Fr2AgBiBr5Cl (I4mm)

This crystal was modelled from Fr2AgBiCl6 (Fm-3m; itself a constructed crystal) by replacing 83.3% of the Cl by Br in an ordered pattern.

We optimised the atoms and lattice with plane-wave r2SCAN in our DFT code, keeping the symmetry. We then ran the hybrid HSE06 (VASP) on the result. For comparison we relaxed it with PBEsol (our DFT code).

Computing times, on virtual CPUs of a shared AMD EPYC server
Method | k-points | One run
r2SCAN (our DFT code) | 4×4×4 | 87 s on 1 CPU
PBEsol (our DFT code) | 4×4×4 | 48 s on 1 CPU
r2SCAN+D3(BJ)-ATM (our DFT code) | 4×4×4 | 57 s on 1 CPU
HSE06 (VASP) | 2×2×2 | not given
PBE0-1/3 (our DFT code) | 2×2×2 | 98 s on 1 CPU
One run is the wall time to compute the 10-atom cell from scratch, at fixed geometry with those k-points, plus any analysis of its bands, orbitals and charges, which differs between methods.

Spin-orbit coupling is left out of the properties listed below, though the crystal holds Bi. The formation energy's elemental references include the Br2 molecule.

Property | r2SCAN | HSE06 | PBEsol
Band gap (eV) | 1.76 | 2.28 | 1.18
Formation energy (eV/atom) | −1.429 | n/a | −1.256
Volume per atom (Å³) | 36.04 | n/a | 34.48
Harmonic-mean electron mass (m_e) | 0.308 | n/a | 0.290
Long-wavelength refractive index | 2.10 | n/a | 2.32

In r2SCAN the gap is indirect; the valence edge is mainly Br p and Ag d; the conduction edge is mainly Bi p and Ag s. PBE0-1/3 typically makes a semiconductor's gap 1.1 eV too wide. The hybrid PBE0-1/3 in our DFT code disagrees on the band gap, giving 3.49 eV.

At 0 K, r2SCAN finds a vibration that is very soft or unstable.

The crystal is tetragonal (I4mm). Its primitive cell in POSCAR format:
Fr2AgBiBr5Cl
1.0
0 5.6888 5.5676
5.6888 0 5.5676
5.6888 5.6888 0
Br Cl Ag Bi Fr
5 1 1 1 2
Direct
0.7504 0.2471 0.2496
0.2471 0.7504 0.7529
0.2471 0.7504 0.2496
0.7504 0.2471 0.7529
0.7519 0.7519 0.2481
0.2508 0.2508 0.7492
0.0084 0.0084 0.9916
0.4964 0.4964 0.5036
0.2487 0.2487 0.2513
0.7487 0.7487 0.7513